Relaxed structures from a DFT study of an adlayer of atomic Zn on Ir(111)

They can include metastable forms and reference structures, such as a clean host or a free molecule. Learned potentials proposed many of the starting structures, and made any amorphous part.

A slab (Ir96Zn6), relaxed in rev-vdW-DF2 with the first 64 atoms held:
102
Lattice="10.9144 0 0 -5.4572 9.4522 0 0 0 27.5" pbc="T T F"
Ir 1.364 0.788 6
Ir 4.093 0.788 6
Ir 6.822 0.788 6
Ir 9.55 0.788 6
Ir 0 3.151 6
Ir 2.729 3.151 6
Ir 5.457 3.151 6
Ir 8.186 3.151 6
Ir -1.364 5.514 6
Ir 1.364 5.514 6
Ir 4.093 5.514 6
Ir 6.822 5.514 6
Ir -2.729 7.877 6
Ir 0 7.877 6
Ir 2.729 7.877 6
Ir 5.457 7.877 6
Ir 0 0 8.228
Ir 2.729 0 8.228
Ir 5.457 0 8.228
Ir 8.186 0 8.228
Ir -1.364 2.363 8.228
Ir 1.364 2.363 8.228
Ir 4.093 2.363 8.228
Ir 6.822 2.363 8.228
Ir -2.729 4.726 8.228
Ir 0 4.726 8.228
Ir 2.729 4.726 8.228
Ir 5.457 4.726 8.228
Ir -4.093 7.089 8.228
Ir -1.364 7.089 8.228
Ir 1.364 7.089 8.228
Ir 4.093 7.089 8.228
Ir 0 1.575 10.456
Ir 2.729 1.575 10.456
Ir 5.457 1.575 10.456
Ir 8.186 1.575 10.456
Ir -1.364 3.938 10.456
Ir 1.364 3.938 10.456
Ir 4.093 3.938 10.456
Ir 6.822 3.938 10.456
Ir -2.729 6.301 10.456
Ir 0 6.301 10.456
Ir 2.729 6.301 10.456
Ir 5.457 6.301 10.456
Ir -4.093 8.665 10.456
Ir -1.364 8.665 10.456
Ir 1.364 8.665 10.456
Ir 4.093 8.665 10.456
Ir 1.364 0.788 12.684
Ir 4.093 0.788 12.684
Ir 6.822 0.788 12.684
Ir 9.55 0.788 12.684
Ir 0 3.151 12.684
Ir 2.729 3.151 12.684
Ir 5.457 3.151 12.684
Ir 8.186 3.151 12.684
Ir -1.364 5.514 12.684
Ir 1.364 5.514 12.684
Ir 4.093 5.514 12.684
Ir 6.822 5.514 12.684
Ir -2.729 7.877 12.684
Ir 0 7.877 12.684
Ir 2.729 7.877 12.684
Ir 5.457 7.877 12.684
Ir 0.009 0 14.925
Ir 6.829 2.348 14.893
Ir 9.554 2.347 14.894
Ir 1.365 2.358 14.899
Ir 4.102 2.359 14.897
Ir -2.722 4.723 14.907
Ir 0.01 4.721 14.906
Ir 2.735 4.711 14.913
Ir 5.461 4.716 14.902
Ir -4.088 7.088 14.892
Ir -1.354 7.09 14.893
Ir 1.374 7.093 14.907
Ir 4.098 7.092 14.905
Ir -2.722 9.449 14.919
Ir 2.734 9.448 14.922
Ir 0.003 9.451 14.925
Ir -0.023 1.605 17.108
Ir 2.739 1.575 17.059
Ir 5.497 1.605 17.106
Ir 8.194 1.624 17.103
Ir -1.369 3.949 17.078
Ir 6.846 3.947 17.078
Ir 1.361 3.978 17.128
Ir 4.113 3.977 17.129
Ir -2.718 6.276 17.075
Ir 0.008 6.279 17.079
Ir 2.741 6.282 17.079
Ir 5.473 6.277 17.074
Ir -4.072 8.611 17.141
Ir -1.357 8.611 17.143
Ir 1.371 8.618 17.141
Ir 4.118 8.617 17.138
Zn 1.358 2.341 19.167
Zn 4.13 2.342 19.168
Zn 2.751 9.334 19.181
Zn -2.713 9.382 19.226
Zn 0.036 9.433 19.199
Zn 5.461 9.424 19.202

A slab (Ir96Zn6), relaxed in rev-vdW-DF2 with the first 64 atoms held:
102
Lattice="10.9144 0 0 -5.4572 9.4522 0 0 0 27.5" pbc="T T F"
Ir 1.364 0.788 6
Ir 4.093 0.788 6
Ir 6.822 0.788 6
Ir 9.55 0.788 6
Ir 0 3.151 6
Ir 2.729 3.151 6
Ir 5.457 3.151 6
Ir 8.186 3.151 6
Ir -1.364 5.514 6
Ir 1.364 5.514 6
Ir 4.093 5.514 6
Ir 6.822 5.514 6
Ir -2.729 7.877 6
Ir 0 7.877 6
Ir 2.729 7.877 6
Ir 5.457 7.877 6
Ir 0 0 8.228
Ir 2.729 0 8.228
Ir 5.457 0 8.228
Ir 8.186 0 8.228
Ir -1.364 2.363 8.228
Ir 1.364 2.363 8.228
Ir 4.093 2.363 8.228
Ir 6.822 2.363 8.228
Ir -2.729 4.726 8.228
Ir 0 4.726 8.228
Ir 2.729 4.726 8.228
Ir 5.457 4.726 8.228
Ir -4.093 7.089 8.228
Ir -1.364 7.089 8.228
Ir 1.364 7.089 8.228
Ir 4.093 7.089 8.228
Ir 0 1.575 10.456
Ir 2.729 1.575 10.456
Ir 5.457 1.575 10.456
Ir 8.186 1.575 10.456
Ir -1.364 3.938 10.456
Ir 1.364 3.938 10.456
Ir 4.093 3.938 10.456
Ir 6.822 3.938 10.456
Ir -2.729 6.301 10.456
Ir 0 6.301 10.456
Ir 2.729 6.301 10.456
Ir 5.457 6.301 10.456
Ir -4.093 8.665 10.456
Ir -1.364 8.665 10.456
Ir 1.364 8.665 10.456
Ir 4.093 8.665 10.456
Ir 1.364 0.788 12.684
Ir 4.093 0.788 12.684
Ir 6.822 0.788 12.684
Ir 9.55 0.788 12.684
Ir 0 3.151 12.684
Ir 2.729 3.151 12.684
Ir 5.457 3.151 12.684
Ir 8.186 3.151 12.684
Ir -1.364 5.514 12.684
Ir 1.364 5.514 12.684
Ir 4.093 5.514 12.684
Ir 6.822 5.514 12.684
Ir -2.729 7.877 12.684
Ir 0 7.877 12.684
Ir 2.729 7.877 12.684
Ir 5.457 7.877 12.684
Ir -1.357 2.369 14.901
Ir 1.379 2.365 14.898
Ir 4.102 2.35 14.907
Ir 6.822 2.363 14.898
Ir -2.723 4.731 14.911
Ir 0.01 4.731 14.915
Ir 2.727 4.727 14.909
Ir 5.473 4.725 14.907
Ir -4.078 7.077 14.91
Ir -1.354 7.083 14.906
Ir 1.365 7.078 14.915
Ir 4.098 7.075 14.898
Ir -5.44 9.442 14.898
Ir -2.71 9.445 14.91
Ir -0.002 9.445 14.911
Ir 2.727 9.443 14.901
Ir 5.519 1.549 17.125
Ir -0.007 1.556 17.073
Ir 2.694 1.551 17.128
Ir 8.222 1.554 17.076
Ir -1.352 3.917 17.087
Ir 1.34 3.901 17.13
Ir 4.109 3.929 17.058
Ir 6.875 3.898 17.125
Ir -2.7 6.305 17.124
Ir -0.008 6.306 17.13
Ir 2.749 6.34 17.13
Ir 5.461 6.344 17.128
Ir -1.354 8.638 17.124
Ir -4.092 8.664 17.082
Ir 1.389 8.665 17.087
Ir 4.106 8.68 17.073
Zn 4.108 0.797 19.163
Zn 2.723 3.13 19.211
Zn 5.498 3.127 19.212
Zn 1.388 5.5 19.166
Zn 4.108 5.529 19.211
Zn 6.821 5.496 19.163

A slab (Ir96Zn8), relaxed in rev-vdW-DF2 with the first 64 atoms held:
104
Lattice="10.9144 0 0 -5.4572 9.4522 0 0 0 27.5" pbc="T T F"
Ir 1.364 0.788 6
Ir 4.093 0.788 6
Ir 6.822 0.788 6
Ir 9.55 0.788 6
Ir 0 3.151 6
Ir 2.729 3.151 6
Ir 5.457 3.151 6
Ir 8.186 3.151 6
Ir -1.364 5.514 6
Ir 1.364 5.514 6
Ir 4.093 5.514 6
Ir 6.822 5.514 6
Ir -2.729 7.877 6
Ir 0 7.877 6
Ir 2.729 7.877 6
Ir 5.457 7.877 6
Ir 0 0 8.228
Ir 2.729 0 8.228
Ir 5.457 0 8.228
Ir 8.186 0 8.228
Ir -1.364 2.363 8.228
Ir 1.364 2.363 8.228
Ir 4.093 2.363 8.228
Ir 6.822 2.363 8.228
Ir -2.729 4.726 8.228
Ir 0 4.726 8.228
Ir 2.729 4.726 8.228
Ir 5.457 4.726 8.228
Ir -4.093 7.089 8.228
Ir -1.364 7.089 8.228
Ir 1.364 7.089 8.228
Ir 4.093 7.089 8.228
Ir 0 1.575 10.456
Ir 2.729 1.575 10.456
Ir 5.457 1.575 10.456
Ir 8.186 1.575 10.456
Ir -1.364 3.938 10.456
Ir 1.364 3.938 10.456
Ir 4.093 3.938 10.456
Ir 6.822 3.938 10.456
Ir -2.729 6.301 10.456
Ir 0 6.301 10.456
Ir 2.729 6.301 10.456
Ir 5.457 6.301 10.456
Ir -4.093 8.665 10.456
Ir -1.364 8.665 10.456
Ir 1.364 8.665 10.456
Ir 4.093 8.665 10.456
Ir 1.364 0.788 12.684
Ir 4.093 0.788 12.684
Ir 6.822 0.788 12.684
Ir 9.55 0.788 12.684
Ir 0 3.151 12.684
Ir 2.729 3.151 12.684
Ir 5.457 3.151 12.684
Ir 8.186 3.151 12.684
Ir -1.364 5.514 12.684
Ir 1.364 5.514 12.684
Ir 4.093 5.514 12.684
Ir 6.822 5.514 12.684
Ir -2.729 7.877 12.684
Ir 0 7.877 12.684
Ir 2.729 7.877 12.684
Ir 5.457 7.877 12.684
Ir 0.015 0.001 14.887
Ir -1.352 2.361 14.902
Ir 1.37 2.359 14.925
Ir 4.099 2.36 14.913
Ir 6.833 2.357 14.9
Ir 0.01 4.719 14.921
Ir 2.74 4.717 14.899
Ir 5.463 4.721 14.925
Ir 8.181 4.722 14.886
Ir -4.086 7.084 14.907
Ir -1.352 7.088 14.904
Ir 1.367 7.08 14.903
Ir 4.098 7.083 14.898
Ir -2.723 9.448 14.926
Ir 0.004 9.451 14.892
Ir 2.742 9.451 14.904
Ir -0.004 1.533 17.108
Ir 8.167 1.535 17.128
Ir 5.483 1.561 17.072
Ir -1.369 3.937 17.08
Ir 4.087 3.925 17.131
Ir 6.838 3.894 17.113
Ir 1.406 3.958 17.134
Ir -2.718 6.292 17.066
Ir 2.74 6.312 17.073
Ir 5.43 6.332 17.128
Ir -4.125 8.66 17.117
Ir -1.309 8.671 17.133
Ir 1.387 8.668 17.074
Ir 4.083 8.656 17.071
Ir 2.774 1.579 17.157
Ir 0.047 6.316 17.153
Zn -1.314 2.34 19.177
Zn 1.423 2.373 19.205
Zn -2.717 4.709 19.237
Zn 0.072 4.747 19.231
Zn 5.492 4.731 19.161
Zn -4.089 7.109 19.219
Zn -1.309 7.117 19.224
Zn -2.7 9.447 19.209

A slab (Ir96Zn8), relaxed in rev-vdW-DF2 with the first 64 atoms held:
104
Lattice="10.9144 0 0 -5.4572 9.4522 0 0 0 27.5" pbc="T T F"
Ir 1.364 0.788 6
Ir 4.093 0.788 6
Ir 6.822 0.788 6
Ir 9.55 0.788 6
Ir 0 3.151 6
Ir 2.729 3.151 6
Ir 5.457 3.151 6
Ir 8.186 3.151 6
Ir -1.364 5.514 6
Ir 1.364 5.514 6
Ir 4.093 5.514 6
Ir 6.822 5.514 6
Ir -2.729 7.877 6
Ir 0 7.877 6
Ir 2.729 7.877 6
Ir 5.457 7.877 6
Ir 0 0 8.228
Ir 2.729 0 8.228
Ir 5.457 0 8.228
Ir 8.186 0 8.228
Ir -1.364 2.363 8.228
Ir 1.364 2.363 8.228
Ir 4.093 2.363 8.228
Ir 6.822 2.363 8.228
Ir -2.729 4.726 8.228
Ir 0 4.726 8.228
Ir 2.729 4.726 8.228
Ir 5.457 4.726 8.228
Ir -4.093 7.089 8.228
Ir -1.364 7.089 8.228
Ir 1.364 7.089 8.228
Ir 4.093 7.089 8.228
Ir 0 1.575 10.456
Ir 2.729 1.575 10.456
Ir 5.457 1.575 10.456
Ir 8.186 1.575 10.456
Ir -1.364 3.938 10.456
Ir 1.364 3.938 10.456
Ir 4.093 3.938 10.456
Ir 6.822 3.938 10.456
Ir -2.729 6.301 10.456
Ir 0 6.301 10.456
Ir 2.729 6.301 10.456
Ir 5.457 6.301 10.456
Ir -4.093 8.665 10.456
Ir -1.364 8.665 10.456
Ir 1.364 8.665 10.456
Ir 4.093 8.665 10.456
Ir 1.364 0.788 12.684
Ir 4.093 0.788 12.684
Ir 6.822 0.788 12.684
Ir 9.55 0.788 12.684
Ir 0 3.151 12.684
Ir 2.729 3.151 12.684
Ir 5.457 3.151 12.684
Ir 8.186 3.151 12.684
Ir -1.364 5.514 12.684
Ir 1.364 5.514 12.684
Ir 4.093 5.514 12.684
Ir 6.822 5.514 12.684
Ir -2.729 7.877 12.684
Ir 0 7.877 12.684
Ir 2.729 7.877 12.684
Ir 5.457 7.877 12.684
Ir -1.349 2.361 14.912
Ir 1.364 2.355 14.906
Ir 4.105 2.357 14.911
Ir 6.832 2.356 14.894
Ir -2.713 4.724 14.912
Ir 0 4.718 14.906
Ir 2.741 4.72 14.911
Ir 5.468 4.719 14.894
Ir -4.078 7.087 14.912
Ir -1.364 7.081 14.906
Ir 1.377 7.083 14.911
Ir 4.103 7.082 14.894
Ir -2.729 9.444 14.906
Ir 0.012 9.446 14.911
Ir 2.739 9.445 14.894
Ir -5.442 9.45 14.912
Ir 2.748 1.57 17.085
Ir 5.504 1.581 17.133
Ir 8.178 1.555 17.079
Ir 1.384 3.933 17.085
Ir 4.14 3.945 17.133
Ir 6.814 3.918 17.079
Ir 0.02 6.296 17.085
Ir 2.776 6.308 17.133
Ir 5.45 6.281 17.079
Ir 4.085 8.645 17.079
Ir -1.345 8.659 17.085
Ir 1.411 8.671 17.133
Ir -0.03 1.544 17.151
Ir -1.394 3.907 17.151
Ir -2.758 6.27 17.151
Ir -4.123 8.633 17.151
Zn 1.301 0.738 19.235
Zn 4.09 0.771 19.21
Zn -0.063 3.101 19.235
Zn 2.726 3.134 19.21
Zn -1.428 5.464 19.235
Zn 1.362 5.497 19.21
Zn -2.792 7.827 19.235
Zn -0.002 7.86 19.21

A slab (Ir96Zn8), relaxed in rev-vdW-DF2 with the first 64 atoms held:
104
Lattice="10.9144 0 0 -5.4572 9.4522 0 0 0 27.5" pbc="T T F"
Ir 1.364 0.788 6
Ir 4.093 0.788 6
Ir 6.822 0.788 6
Ir 9.55 0.788 6
Ir 0 3.151 6
Ir 2.729 3.151 6
Ir 5.457 3.151 6
Ir 8.186 3.151 6
Ir -1.364 5.514 6
Ir 1.364 5.514 6
Ir 4.093 5.514 6
Ir 6.822 5.514 6
Ir -2.729 7.877 6
Ir 0 7.877 6
Ir 2.729 7.877 6
Ir 5.457 7.877 6
Ir 0 0 8.228
Ir 2.729 0 8.228
Ir 5.457 0 8.228
Ir 8.186 0 8.228
Ir -1.364 2.363 8.228
Ir 1.364 2.363 8.228
Ir 4.093 2.363 8.228
Ir 6.822 2.363 8.228
Ir -2.729 4.726 8.228
Ir 0 4.726 8.228
Ir 2.729 4.726 8.228
Ir 5.457 4.726 8.228
Ir -4.093 7.089 8.228
Ir -1.364 7.089 8.228
Ir 1.364 7.089 8.228
Ir 4.093 7.089 8.228
Ir 0 1.575 10.456
Ir 2.729 1.575 10.456
Ir 5.457 1.575 10.456
Ir 8.186 1.575 10.456
Ir -1.364 3.938 10.456
Ir 1.364 3.938 10.456
Ir 4.093 3.938 10.456
Ir 6.822 3.938 10.456
Ir -2.729 6.301 10.456
Ir 0 6.301 10.456
Ir 2.729 6.301 10.456
Ir 5.457 6.301 10.456
Ir -4.093 8.665 10.456
Ir -1.364 8.665 10.456
Ir 1.364 8.665 10.456
Ir 4.093 8.665 10.456
Ir 1.364 0.788 12.684
Ir 4.093 0.788 12.684
Ir 6.822 0.788 12.684
Ir 9.55 0.788 12.684
Ir 0 3.151 12.684
Ir 2.729 3.151 12.684
Ir 5.457 3.151 12.684
Ir 8.186 3.151 12.684
Ir -1.364 5.514 12.684
Ir 1.364 5.514 12.684
Ir 4.093 5.514 12.684
Ir 6.822 5.514 12.684
Ir -2.729 7.877 12.684
Ir 0 7.877 12.684
Ir 2.729 7.877 12.684
Ir 5.457 7.877 12.684
Ir -1.359 2.357 14.892
Ir 1.372 2.357 14.921
Ir 4.099 2.359 14.899
Ir 6.837 2.362 14.912
Ir -2.723 4.72 14.892
Ir 0.008 4.72 14.921
Ir 2.735 4.722 14.899
Ir 5.473 4.725 14.912
Ir -4.088 7.083 14.892
Ir -1.357 7.083 14.921
Ir 1.371 7.085 14.899
Ir 4.109 7.088 14.912
Ir -5.452 9.446 14.892
Ir -2.721 9.446 14.921
Ir 0.006 9.448 14.899
Ir 2.744 9.451 14.912
Ir 8.157 1.55 17.13
Ir 0.002 1.561 17.088
Ir 2.782 1.588 17.146
Ir 5.479 1.574 17.079
Ir -1.363 3.924 17.088
Ir 4.115 3.937 17.079
Ir 6.793 3.913 17.13
Ir 1.418 3.951 17.146
Ir -2.727 6.287 17.088
Ir 0.054 6.314 17.146
Ir 2.75 6.3 17.079
Ir 5.429 6.276 17.13
Ir 4.064 8.639 17.13
Ir -4.091 8.65 17.088
Ir -1.311 8.677 17.146
Ir 1.386 8.663 17.079
Zn 2.832 0.039 19.231
Zn -1.344 2.355 19.205
Zn 1.468 2.402 19.231
Zn -2.708 4.718 19.205
Zn 0.103 4.765 19.231
Zn -4.073 7.081 19.205
Zn -1.261 7.128 19.231
Zn -5.437 9.444 19.205

A slab (Ir96Zn8), relaxed in rev-vdW-DF2 with the first 64 atoms held:
104
Lattice="10.9144 0 0 -5.4572 9.4522 0 0 0 27.5" pbc="T T F"
Ir 1.364 0.788 6
Ir 4.093 0.788 6
Ir 6.822 0.788 6
Ir 9.55 0.788 6
Ir 0 3.151 6
Ir 2.729 3.151 6
Ir 5.457 3.151 6
Ir 8.186 3.151 6
Ir -1.364 5.514 6
Ir 1.364 5.514 6
Ir 4.093 5.514 6
Ir 6.822 5.514 6
Ir -2.729 7.877 6
Ir 0 7.877 6
Ir 2.729 7.877 6
Ir 5.457 7.877 6
Ir 0 0 8.228
Ir 2.729 0 8.228
Ir 5.457 0 8.228
Ir 8.186 0 8.228
Ir -1.364 2.363 8.228
Ir 1.364 2.363 8.228
Ir 4.093 2.363 8.228
Ir 6.822 2.363 8.228
Ir -2.729 4.726 8.228
Ir 0 4.726 8.228
Ir 2.729 4.726 8.228
Ir 5.457 4.726 8.228
Ir -4.093 7.089 8.228
Ir -1.364 7.089 8.228
Ir 1.364 7.089 8.228
Ir 4.093 7.089 8.228
Ir 0 1.575 10.456
Ir 2.729 1.575 10.456
Ir 5.457 1.575 10.456
Ir 8.186 1.575 10.456
Ir -1.364 3.938 10.456
Ir 1.364 3.938 10.456
Ir 4.093 3.938 10.456
Ir 6.822 3.938 10.456
Ir -2.729 6.301 10.456
Ir 0 6.301 10.456
Ir 2.729 6.301 10.456
Ir 5.457 6.301 10.456
Ir -4.093 8.665 10.456
Ir -1.364 8.665 10.456
Ir 1.364 8.665 10.456
Ir 4.093 8.665 10.456
Ir 1.364 0.788 12.684
Ir 4.093 0.788 12.684
Ir 6.822 0.788 12.684
Ir 9.55 0.788 12.684
Ir 0 3.151 12.684
Ir 2.729 3.151 12.684
Ir 5.457 3.151 12.684
Ir 8.186 3.151 12.684
Ir -1.364 5.514 12.684
Ir 1.364 5.514 12.684
Ir 4.093 5.514 12.684
Ir 6.822 5.514 12.684
Ir -2.729 7.877 12.684
Ir 0 7.877 12.684
Ir 2.729 7.877 12.684
Ir 5.457 7.877 12.684
Ir -1.354 2.359 14.912
Ir 1.372 2.363 14.912
Ir 4.092 2.353 14.913
Ir 6.835 2.355 14.909
Ir -2.719 4.727 14.88
Ir 0.008 4.722 14.921
Ir 2.74 4.725 14.887
Ir 5.466 4.726 14.906
Ir -4.084 7.09 14.912
Ir -1.355 7.085 14.923
Ir 1.375 7.084 14.919
Ir 4.099 7.079 14.909
Ir -5.454 9.446 14.883
Ir -2.718 9.445 14.915
Ir 0.009 9.446 14.89
Ir 2.732 9.449 14.909
Ir 0.012 1.546 17.083
Ir 5.469 1.582 17.073
Ir -1.393 3.943 17.101
Ir 1.415 3.948 17.119
Ir 4.115 3.93 17.071
Ir 6.818 3.925 17.071
Ir -2.727 6.261 17.1
Ir 2.728 6.276 17.111
Ir -4.108 8.675 17.087
Ir -1.317 8.679 17.12
Ir 1.35 8.659 17.11
Ir 4.123 8.669 17.071
Ir 2.769 1.584 17.169
Ir 8.166 1.593 17.154
Ir 0.037 6.305 17.166
Ir 5.474 6.257 17.155
Zn -1.344 2.391 19.203
Zn 1.379 2.361 19.207
Zn 0.037 4.712 19.207
Zn -4.043 7.067 19.203
Zn -1.341 7.092 19.206
Zn 4.143 7.132 19.174
Zn -2.699 9.436 19.207
Zn 2.802 9.451 19.173

A slab (Ir96Zn10), relaxed in rev-vdW-DF2 with the first 64 atoms held:
106
Lattice="10.9144 0 0 -5.4572 9.4522 0 0 0 27.5" pbc="T T F"
Ir 1.364 0.788 6
Ir 4.093 0.788 6
Ir 6.822 0.788 6
Ir 9.55 0.788 6
Ir 0 3.151 6
Ir 2.729 3.151 6
Ir 5.457 3.151 6
Ir 8.186 3.151 6
Ir -1.364 5.514 6
Ir 1.364 5.514 6
Ir 4.093 5.514 6
Ir 6.822 5.514 6
Ir -2.729 7.877 6
Ir 0 7.877 6
Ir 2.729 7.877 6
Ir 5.457 7.877 6
Ir 0 0 8.228
Ir 2.729 0 8.228
Ir 5.457 0 8.228
Ir 8.186 0 8.228
Ir -1.364 2.363 8.228
Ir 1.364 2.363 8.228
Ir 4.093 2.363 8.228
Ir 6.822 2.363 8.228
Ir -2.729 4.726 8.228
Ir 0 4.726 8.228
Ir 2.729 4.726 8.228
Ir 5.457 4.726 8.228
Ir -4.093 7.089 8.228
Ir -1.364 7.089 8.228
Ir 1.364 7.089 8.228
Ir 4.093 7.089 8.228
Ir 0 1.575 10.456
Ir 2.729 1.575 10.456
Ir 5.457 1.575 10.456
Ir 8.186 1.575 10.456
Ir -1.364 3.938 10.456
Ir 1.364 3.938 10.456
Ir 4.093 3.938 10.456
Ir 6.822 3.938 10.456
Ir -2.729 6.301 10.456
Ir 0 6.301 10.456
Ir 2.729 6.301 10.456
Ir 5.457 6.301 10.456
Ir -4.093 8.665 10.456
Ir -1.364 8.665 10.456
Ir 1.364 8.665 10.456
Ir 4.093 8.665 10.456
Ir 1.364 0.788 12.684
Ir 4.093 0.788 12.684
Ir 6.822 0.788 12.684
Ir 9.55 0.788 12.684
Ir 0 3.151 12.684
Ir 2.729 3.151 12.684
Ir 5.457 3.151 12.684
Ir 8.186 3.151 12.684
Ir -1.364 5.514 12.684
Ir 1.364 5.514 12.684
Ir 4.093 5.514 12.684
Ir 6.822 5.514 12.684
Ir -2.729 7.877 12.684
Ir 0 7.877 12.684
Ir 2.729 7.877 12.684
Ir 5.457 7.877 12.684
Ir -1.35 2.355 14.891
Ir 1.372 2.36 14.908
Ir 4.093 2.363 14.904
Ir 6.832 2.352 14.895
Ir -2.714 4.722 14.895
Ir 0.012 4.719 14.919
Ir 2.735 4.721 14.908
Ir 5.466 4.721 14.921
Ir -4.093 7.089 14.904
Ir -1.354 7.078 14.895
Ir 1.379 7.081 14.891
Ir 4.1 7.086 14.908
Ir -5.451 9.448 14.908
Ir -2.719 9.447 14.921
Ir 0.015 9.448 14.895
Ir 2.741 9.445 14.919
Ir 0.003 1.573 17.071
Ir 2.705 1.586 17.145
Ir 5.468 1.569 17.083
Ir 8.219 1.588 17.112
Ir -1.359 3.903 17.112
Ir 1.386 3.926 17.136
Ir 6.845 3.925 17.105
Ir 4.072 3.953 17.145
Ir -2.717 6.295 17.083
Ir 0.033 6.314 17.112
Ir 2.732 6.3 17.071
Ir 5.434 6.312 17.145
Ir 1.37 8.629 17.112
Ir -4.114 8.679 17.145
Ir -1.341 8.651 17.105
Ir 4.115 8.652 17.136
Zn 2.678 0.029 19.236
Zn 8.177 0.005 19.17
Zn 4.022 2.404 19.227
Zn -0.008 4.731 19.17
Zn 5.407 4.755 19.235
Zn 6.751 7.13 19.227
Zn 6.838 2.354 19.251
Zn -2.712 4.716 19.251
Zn -1.348 7.08 19.251
Zn 0.016 9.442 19.251

A slab (Ir96Zn10), relaxed in rev-vdW-DF2 with the first 64 atoms held:
106
Lattice="10.9144 0 0 -5.4572 9.4522 0 0 0 27.5" pbc="T T F"
Ir 1.364 0.788 6
Ir 4.093 0.788 6
Ir 6.822 0.788 6
Ir 9.55 0.788 6
Ir 0 3.151 6
Ir 2.729 3.151 6
Ir 5.457 3.151 6
Ir 8.186 3.151 6
Ir -1.364 5.514 6
Ir 1.364 5.514 6
Ir 4.093 5.514 6
Ir 6.822 5.514 6
Ir -2.729 7.877 6
Ir 0 7.877 6
Ir 2.729 7.877 6
Ir 5.457 7.877 6
Ir 0 0 8.228
Ir 2.729 0 8.228
Ir 5.457 0 8.228
Ir 8.186 0 8.228
Ir -1.364 2.363 8.228
Ir 1.364 2.363 8.228
Ir 4.093 2.363 8.228
Ir 6.822 2.363 8.228
Ir -2.729 4.726 8.228
Ir 0 4.726 8.228
Ir 2.729 4.726 8.228
Ir 5.457 4.726 8.228
Ir -4.093 7.089 8.228
Ir -1.364 7.089 8.228
Ir 1.364 7.089 8.228
Ir 4.093 7.089 8.228
Ir 0 1.575 10.456
Ir 2.729 1.575 10.456
Ir 5.457 1.575 10.456
Ir 8.186 1.575 10.456
Ir -1.364 3.938 10.456
Ir 1.364 3.938 10.456
Ir 4.093 3.938 10.456
Ir 6.822 3.938 10.456
Ir -2.729 6.301 10.456
Ir 0 6.301 10.456
Ir 2.729 6.301 10.456
Ir 5.457 6.301 10.456
Ir -4.093 8.665 10.456
Ir -1.364 8.665 10.456
Ir 1.364 8.665 10.456
Ir 4.093 8.665 10.456
Ir 1.364 0.788 12.684
Ir 4.093 0.788 12.684
Ir 6.822 0.788 12.684
Ir 9.55 0.788 12.684
Ir 0 3.151 12.684
Ir 2.729 3.151 12.684
Ir 5.457 3.151 12.684
Ir 8.186 3.151 12.684
Ir -1.364 5.514 12.684
Ir 1.364 5.514 12.684
Ir 4.093 5.514 12.684
Ir 6.822 5.514 12.684
Ir -2.729 7.877 12.684
Ir 0 7.877 12.684
Ir 2.729 7.877 12.684
Ir 5.457 7.877 12.684
Ir -1.359 2.361 14.907
Ir 1.375 2.36 14.906
Ir 4.098 2.356 14.904
Ir 6.832 2.357 14.902
Ir -2.715 4.728 14.894
Ir 0.008 4.718 14.922
Ir 2.732 4.724 14.892
Ir 5.466 4.725 14.904
Ir -4.084 7.083 14.908
Ir -1.36 7.087 14.921
Ir 1.376 7.086 14.922
Ir 4.101 7.081 14.906
Ir -5.449 9.447 14.873
Ir -2.719 9.448 14.908
Ir 0.005 9.44 14.894
Ir 2.733 9.448 14.907
Ir 0.008 1.558 17.076
Ir 5.465 1.587 17.072
Ir -1.39 3.935 17.128
Ir 1.411 3.932 17.126
Ir 4.116 3.925 17.069
Ir 6.815 3.925 17.072
Ir -2.734 6.266 17.128
Ir 0.014 6.293 17.145
Ir 2.757 6.264 17.126
Ir -4.097 8.667 17.076
Ir -1.336 8.687 17.128
Ir 1.355 8.689 17.128
Ir 4.112 8.666 17.077
Ir 2.773 1.589 17.156
Ir 8.159 1.591 17.153
Ir 5.468 6.256 17.156
Zn 2.778 0.008 19.23
Zn 8.158 0.012 19.229
Zn 1.411 2.38 19.231
Zn 9.526 2.38 19.229
Zn 0.016 4.685 19.239
Zn 4.102 7.041 19.231
Zn 6.84 7.042 19.23
Zn -1.376 7.096 19.236
Zn 1.408 7.095 19.239
Zn -5.445 9.445 19.265
